Relaxed structures from a DFT study of Al(CH3CH(CH3)O) adsorbed on Al-terminated Al3Ti(110)

They can include metastable forms and reference structures, such as a clean host or a free molecule. Learned potentials proposed many of the starting structures, and made any amorphous part.

A slab (Al67C3H7OTi18), relaxed in rev-vdW-DF2 with the first 48 atoms held:
96
Lattice="10.842 0 0 -2.7105 12.9145 0 0 0 27.5" pbc="T T F"
Al 1.355 2.152 6
Al 4.066 2.152 6
Al 6.776 2.152 6
Al 9.487 2.152 6
Al -1.355 6.457 6
Al 1.355 6.457 6
Al 4.066 6.457 6
Al 6.776 6.457 6
Al -1.355 10.762 6
Al 1.355 10.762 6
Al 4.066 10.762 6
Al 6.776 10.762 6
Al 0 0 7.355
Ti 2.711 0 7.355
Al 5.421 0 7.355
Ti 8.132 0 7.355
Ti 0 4.305 7.355
Al 2.71 4.305 7.355
Ti 5.421 4.305 7.355
Al 8.132 4.305 7.355
Al 0 8.61 7.355
Ti 2.711 8.61 7.355
Al 5.421 8.61 7.355
Ti 8.131 8.61 7.355
Al 1.355 2.152 8.71
Al 4.066 2.152 8.71
Al 6.776 2.152 8.71
Al 9.487 2.152 8.71
Al -1.355 6.457 8.71
Al 1.355 6.457 8.71
Al 4.066 6.457 8.71
Al 6.776 6.457 8.71
Al -1.355 10.762 8.71
Al 1.355 10.762 8.71
Al 4.066 10.762 8.71
Al 6.776 10.762 8.71
Ti 0 0 10.066
Al 2.711 0 10.066
Ti 5.421 0 10.066
Al 8.132 0 10.066
Al 0 4.305 10.066
Ti 2.71 4.305 10.066
Al 5.421 4.305 10.066
Ti 8.132 4.305 10.066
Ti 0 8.61 10.066
Al 2.711 8.61 10.066
Ti 5.421 8.61 10.066
Al 8.131 8.61 10.066
Al 1.356 2.155 11.403
Al 4.065 2.157 11.399
Al 6.775 2.154 11.41
Al 9.488 2.154 11.409
Al 1.355 6.457 11.408
Al 4.067 6.459 11.405
Al 6.777 6.458 11.408
Al 9.486 6.456 11.407
Al -1.355 10.758 11.404
Al 1.354 10.759 11.394
Al 4.066 10.761 11.409
Al 6.778 10.761 11.41
Ti 2.71 0 12.799
Ti 8.13 0 12.791
Ti 0 4.307 12.786
Ti 5.425 4.313 12.781
Ti 2.713 8.604 12.783
Ti 8.13 8.605 12.785
Al 5.44 0.003 12.921
Al 10.821 -0.001 12.91
Al 2.71 4.315 12.963
Al 8.134 4.309 12.966
Al -0.001 8.598 12.963
Al 5.422 8.606 12.966
Al 1.318 2.194 14.041
Al 4.118 2.221 14.029
Al -1.395 10.716 14.039
Al 1.402 10.7 14.021
Al 6.791 2.15 14.066
Al 9.478 2.145 14.063
Al -1.351 6.456 14.062
Al 1.356 6.457 14.062
Al 4.066 6.457 14.06
Al 6.779 6.458 14.062
Al 4.08 10.767 14.062
Al 6.768 10.767 14.066
Al 2.811 0.003 15.34
O 2.917 0.06 17.033
H 2.855 12.367 16.97
H 1.196 10.425 17.215
H 5.269 0.976 17.855
C 2.454 12.797 17.905
C 0.797 10.896 18.131
C 0.99 12.407 18.078
H -0.27 10.644 18.213
H 3.065 12.425 18.741
H 1.326 10.462 18.992
H 0.612 12.847 19.02

A slab (Al67C3H7OTi18), relaxed in rev-vdW-DF2 with the first 48 atoms held:
96
Lattice="10.842 0 0 -2.7105 12.9145 0 0 0 27.5" pbc="T T F"
Al 1.355 2.152 6
Al 4.066 2.152 6
Al 6.776 2.152 6
Al 9.487 2.152 6
Al -1.355 6.457 6
Al 1.355 6.457 6
Al 4.066 6.457 6
Al 6.776 6.457 6
Al -1.355 10.762 6
Al 1.355 10.762 6
Al 4.066 10.762 6
Al 6.776 10.762 6
Al 0 0 7.355
Ti 2.711 0 7.355
Al 5.421 0 7.355
Ti 8.132 0 7.355
Ti 0 4.305 7.355
Al 2.71 4.305 7.355
Ti 5.421 4.305 7.355
Al 8.132 4.305 7.355
Al 0 8.61 7.355
Ti 2.711 8.61 7.355
Al 5.421 8.61 7.355
Ti 8.131 8.61 7.355
Al 1.355 2.152 8.71
Al 4.066 2.152 8.71
Al 6.776 2.152 8.71
Al 9.487 2.152 8.71
Al -1.355 6.457 8.71
Al 1.355 6.457 8.71
Al 4.066 6.457 8.71
Al 6.776 6.457 8.71
Al -1.355 10.762 8.71
Al 1.355 10.762 8.71
Al 4.066 10.762 8.71
Al 6.776 10.762 8.71
Ti 0 0 10.066
Al 2.711 0 10.066
Ti 5.421 0 10.066
Al 8.132 0 10.066
Al 0 4.305 10.066
Ti 2.71 4.305 10.066
Al 5.421 4.305 10.066
Ti 8.132 4.305 10.066
Ti 0 8.61 10.066
Al 2.711 8.61 10.066
Ti 5.421 8.61 10.066
Al 8.131 8.61 10.066
Al 1.354 2.151 11.407
Al 4.066 2.152 11.408
Al 6.777 2.154 11.405
Al 9.487 2.153 11.408
Al -1.353 6.456 11.41
Al 1.356 6.453 11.404
Al 4.065 6.455 11.395
Al 6.776 6.457 11.409
Al -1.354 10.764 11.409
Al 1.356 10.765 11.402
Al 4.065 10.767 11.398
Al 6.775 10.764 11.41
Ti 2.711 0.003 12.786
Ti 8.136 0.009 12.781
Ti -0.001 4.3 12.785
Ti 5.424 4.299 12.783
Ti 2.71 8.611 12.799
Ti 8.13 8.61 12.791
Al -0.02 8.609 12.91
Al 5.44 8.612 12.921
Al 0.003 0.005 12.966
Al 5.421 0.011 12.962
Al 2.71 4.294 12.963
Al 8.132 4.301 12.966
Al 1.315 6.412 14.039
Al 4.113 6.396 14.023
Al 1.318 10.805 14.04
Al 4.118 10.83 14.027
Al 1.359 2.152 14.062
Al 4.067 2.152 14.062
Al 6.776 2.153 14.06
Al 9.489 2.154 14.062
Al 6.79 6.463 14.063
Al 9.478 6.462 14.066
Al -1.364 10.755 14.063
Al 6.791 10.76 14.066
Al 2.806 8.615 15.341
H 5.577 8.205 16.956
O 2.903 8.683 17.034
H 4.016 6.191 17.256
H 5.215 9.731 17.814
C 5.165 8.635 17.886
C 3.723 8.177 18.083
C 3.605 6.66 18.167
H 2.552 6.359 18.267
H 5.801 8.311 18.723
H 4.164 6.269 19.03
H 3.333 8.617 19.02

A slab (Al67C3H7OTi18), relaxed in rev-vdW-DF2 with the first 48 atoms held:
96
Lattice="10.842 0 0 -2.7105 12.9145 0 0 0 27.5" pbc="T T F"
Al 1.355 2.152 6
Al 4.066 2.152 6
Al 6.776 2.152 6
Al 9.487 2.152 6
Al -1.355 6.457 6
Al 1.355 6.457 6
Al 4.066 6.457 6
Al 6.776 6.457 6
Al -1.355 10.762 6
Al 1.355 10.762 6
Al 4.066 10.762 6
Al 6.776 10.762 6
Al 0 0 7.355
Ti 2.711 0 7.355
Al 5.421 0 7.355
Ti 8.132 0 7.355
Ti 0 4.305 7.355
Al 2.71 4.305 7.355
Ti 5.421 4.305 7.355
Al 8.132 4.305 7.355
Al 0 8.61 7.355
Ti 2.711 8.61 7.355
Al 5.421 8.61 7.355
Ti 8.131 8.61 7.355
Al 1.355 2.152 8.71
Al 4.066 2.152 8.71
Al 6.776 2.152 8.71
Al 9.487 2.152 8.71
Al -1.355 6.457 8.71
Al 1.355 6.457 8.71
Al 4.066 6.457 8.71
Al 6.776 6.457 8.71
Al -1.355 10.762 8.71
Al 1.355 10.762 8.71
Al 4.066 10.762 8.71
Al 6.776 10.762 8.71
Ti 0 0 10.066
Al 2.711 0 10.066
Ti 5.421 0 10.066
Al 8.132 0 10.066
Al 0 4.305 10.066
Ti 2.71 4.305 10.066
Al 5.421 4.305 10.066
Ti 8.132 4.305 10.066
Ti 0 8.61 10.066
Al 2.711 8.61 10.066
Ti 5.421 8.61 10.066
Al 8.131 8.61 10.066
Al 4.07 2.149 11.401
Al 6.782 2.148 11.446
Al 1.361 2.16 11.41
Al 9.496 2.162 11.389
Al 1.351 6.457 11.412
Al 4.06 6.461 11.409
Al 6.772 6.461 11.407
Al 9.482 6.459 11.407
Al -1.354 10.757 11.406
Al 1.354 10.761 11.377
Al 4.064 10.755 11.421
Al 6.781 10.756 11.374
Ti 5.448 12.882 12.724
Ti 2.722 0.003 12.783
Ti -0.004 4.311 12.789
Ti 5.409 4.326 12.782
Ti 2.695 8.626 12.787
Ti 8.125 8.614 12.783
Al 0.029 0.02 12.894
Al 2.724 12.898 12.931
Al 2.703 4.319 12.973
Al 8.129 4.312 12.973
Al -0.018 8.594 12.953
Al 5.414 8.641 12.988
Al 9.496 2.174 14.038
Al 1.303 10.749 13.998
Al 6.798 10.796 13.992
Al 4.041 2.145 14.057
Al 1.348 2.152 14.066
Al 1.347 6.468 14.068
Al 4.053 6.477 14.063
Al 6.768 6.464 14.059
Al 9.473 6.463 14.064
Al -1.367 10.774 14.056
Al 6.709 2.299 14.161
Al 3.989 10.671 14.214
Al 7.636 0.067 15.238
O 4.219 11.463 15.994
H 3.103 9.107 16.768
H 1.603 11.206 16.852
H 4.801 9.228 17.306
C 3.72 11.109 17.325
H 2.313 12.767 17.34
C 3.781 9.6 17.482
C 2.328 11.683 17.53
H 4.42 11.583 18.036
H 3.477 9.314 18.5
H 1.995 11.508 18.564

A slab (Al67C3H7OTi18), relaxed in rev-vdW-DF2 with the first 48 atoms held:
96
Lattice="10.842 0 0 -2.7105 12.9145 0 0 0 27.5" pbc="T T F"
Al 1.355 2.152 6
Al 4.066 2.152 6
Al 6.776 2.152 6
Al 9.487 2.152 6
Al -1.355 6.457 6
Al 1.355 6.457 6
Al 4.066 6.457 6
Al 6.776 6.457 6
Al -1.355 10.762 6
Al 1.355 10.762 6
Al 4.066 10.762 6
Al 6.776 10.762 6
Al 0 0 7.355
Ti 2.711 0 7.355
Al 5.421 0 7.355
Ti 8.132 0 7.355
Ti 0 4.305 7.355
Al 2.71 4.305 7.355
Ti 5.421 4.305 7.355
Al 8.132 4.305 7.355
Al 0 8.61 7.355
Ti 2.711 8.61 7.355
Al 5.421 8.61 7.355
Ti 8.131 8.61 7.355
Al 1.355 2.152 8.71
Al 4.066 2.152 8.71
Al 6.776 2.152 8.71
Al 9.487 2.152 8.71
Al -1.355 6.457 8.71
Al 1.355 6.457 8.71
Al 4.066 6.457 8.71
Al 6.776 6.457 8.71
Al -1.355 10.762 8.71
Al 1.355 10.762 8.71
Al 4.066 10.762 8.71
Al 6.776 10.762 8.71
Ti 0 0 10.066
Al 2.711 0 10.066
Ti 5.421 0 10.066
Al 8.132 0 10.066
Al 0 4.305 10.066
Ti 2.71 4.305 10.066
Al 5.421 4.305 10.066
Ti 8.132 4.305 10.066
Ti 0 8.61 10.066
Al 2.711 8.61 10.066
Ti 5.421 8.61 10.066
Al 8.131 8.61 10.066
Al 4.067 2.149 11.398
Al 6.775 2.149 11.398
Al 1.356 2.151 11.409
Al 9.486 2.151 11.409
Al 1.355 6.458 11.409
Al 4.067 6.461 11.398
Al 6.776 6.461 11.405
Al 9.485 6.459 11.409
Al -1.356 10.762 11.408
Al 1.354 10.761 11.406
Al 4.066 10.762 11.408
Al 6.777 10.764 11.406
Ti 0.001 4.305 12.791
Ti 5.421 4.305 12.796
Ti 2.708 8.615 12.784
Ti 8.133 8.615 12.785
Ti -0.003 12.908 12.782
Ti 5.421 12.911 12.786
Al 2.691 4.305 12.919
Al 8.152 4.307 12.912
Al -0.001 8.614 12.966
Al 5.421 8.619 12.963
Al 2.711 12.903 12.963
Al 8.13 12.91 12.966
Al 4.017 2.091 14.025
Al 6.816 2.107 14.031
Al 4.019 6.517 14.031
Al 6.818 6.507 14.042
Al 1.342 2.155 14.064
Al 9.496 2.159 14.064
Al -1.346 6.453 14.065
Al 1.341 6.452 14.064
Al -1.357 10.761 14.063
Al 1.356 10.762 14.061
Al 4.065 10.762 14.062
Al 6.773 10.762 14.061
Al 5.357 4.305 15.338
O 5.293 4.362 17.033
H 5.071 1.633 17.19
H 2.929 3.033 17.215
H 6.523 2.231 18.045
C 5.425 2.178 18.082
C 3.296 3.549 18.119
C 4.82 3.578 18.123
H 2.891 4.571 18.123
H 5.134 1.599 18.971
H 2.908 3.015 18.999
H 5.166 4.087 19.043

A slab (Al67C3H7OTi18), relaxed in rev-vdW-DF2 with the first 48 atoms held:
96
Lattice="10.842 0 0 -2.7105 12.9145 0 0 0 27.5" pbc="T T F"
Al 1.355 2.152 6
Al 4.066 2.152 6
Al 6.776 2.152 6
Al 9.487 2.152 6
Al -1.355 6.457 6
Al 1.355 6.457 6
Al 4.066 6.457 6
Al 6.776 6.457 6
Al -1.355 10.762 6
Al 1.355 10.762 6
Al 4.066 10.762 6
Al 6.776 10.762 6
Al 0 0 7.355
Ti 2.711 0 7.355
Al 5.421 0 7.355
Ti 8.132 0 7.355
Ti 0 4.305 7.355
Al 2.71 4.305 7.355
Ti 5.421 4.305 7.355
Al 8.132 4.305 7.355
Al 0 8.61 7.355
Ti 2.711 8.61 7.355
Al 5.421 8.61 7.355
Ti 8.131 8.61 7.355
Al 1.355 2.152 8.71
Al 4.066 2.152 8.71
Al 6.776 2.152 8.71
Al 9.487 2.152 8.71
Al -1.355 6.457 8.71
Al 1.355 6.457 8.71
Al 4.066 6.457 8.71
Al 6.776 6.457 8.71
Al -1.355 10.762 8.71
Al 1.355 10.762 8.71
Al 4.066 10.762 8.71
Al 6.776 10.762 8.71
Ti 0 0 10.066
Al 2.711 0 10.066
Ti 5.421 0 10.066
Al 8.132 0 10.066
Al 0 4.305 10.066
Ti 2.71 4.305 10.066
Al 5.421 4.305 10.066
Ti 8.132 4.305 10.066
Ti 0 8.61 10.066
Al 2.711 8.61 10.066
Ti 5.421 8.61 10.066
Al 8.131 8.61 10.066
Al 4.066 2.149 11.397
Al 6.775 2.15 11.402
Al 1.356 2.151 11.41
Al 9.485 2.151 11.409
Al 1.355 6.458 11.409
Al 4.066 6.461 11.394
Al 6.775 6.461 11.405
Al 9.484 6.459 11.409
Al -1.356 10.762 11.408
Al 1.354 10.761 11.405
Al 4.065 10.763 11.407
Al 6.777 10.764 11.407
Ti 0.001 4.305 12.791
Ti 5.421 4.306 12.8
Ti 2.706 8.617 12.782
Ti 8.132 8.614 12.785
Ti -0.005 12.907 12.781
Ti 5.42 12.912 12.787
Al 2.691 4.305 12.922
Al 8.151 4.306 12.91
Al -0.003 8.614 12.966
Al 5.421 8.622 12.962
Al 2.711 12.904 12.963
Al 8.128 12.91 12.966
Al 4.013 2.084 14.024
Al 6.811 2.114 14.039
Al 4.015 6.526 14.022
Al 6.814 6.501 14.043
Al 1.339 2.155 14.065
Al 9.494 2.16 14.064
Al -1.349 6.453 14.065
Al 1.339 6.453 14.062
Al -1.359 10.761 14.063
Al 1.354 10.763 14.06
Al 4.064 10.763 14.062
Al 6.772 10.763 14.062
Al 5.29 4.309 15.341
H 2.455 4.09 16.829
O 5.151 4.379 17.031
H 3.853 1.983 17.264
H 2.878 5.611 17.667
C 2.851 4.517 17.768
C 4.245 3.968 18.05
C 4.252 2.449 18.182
H 5.275 2.08 18.343
H 2.153 4.258 18.578
H 3.625 2.125 19.027
H 4.619 4.409 18.993
